Relaxed structures: Fr2CdTe2

In Fr2CdTe2, every Fr atom was replaced by K or Cs. Each began in the structure of Fr2CdTe2, and the atoms and the lattice relaxed within its symmetry.

K2CdTe2 (Ibam), relaxed in PBEsol:
{"group": "Ibam", "cell": {"a": 7.414, "b": 14.1, "c": 7.136}, "sites": [["Cd", "4a", 0, 0, 0.25], ["K", "8j", 0.1811, 0.3602, 0.5], ["Te", "8j", 0.2075, 0.1128, 0.5]]}

Cs2CdTe2 (Ibam), held on the lattice of Fr2CdTe2, relaxed in r2SCAN:
{"group": "Ibam", "cell": {"a": 8.127, "b": 15.775, "c": 7.538}, "sites": [["Cd", "4a", 0, 0, 0.25], ["Cs", "8j", 0.1813, 0.3573, 0.5], ["Te", "8j", 0.1863, 0.1015, 0.5]]}

Cs2CdTe2 (Ibam), held on the lattice of Fr2CdTe2, relaxed in PBEsol:
{"group": "Ibam", "cell": {"a": 7.965, "b": 15.48, "c": 7.42}, "sites": [["Cd", "4a", 0, 0, 0.25], ["Cs", "8j", 0.1826, 0.3581, 0.5], ["Te", "8j", 0.1883, 0.1026, 0.5]]}
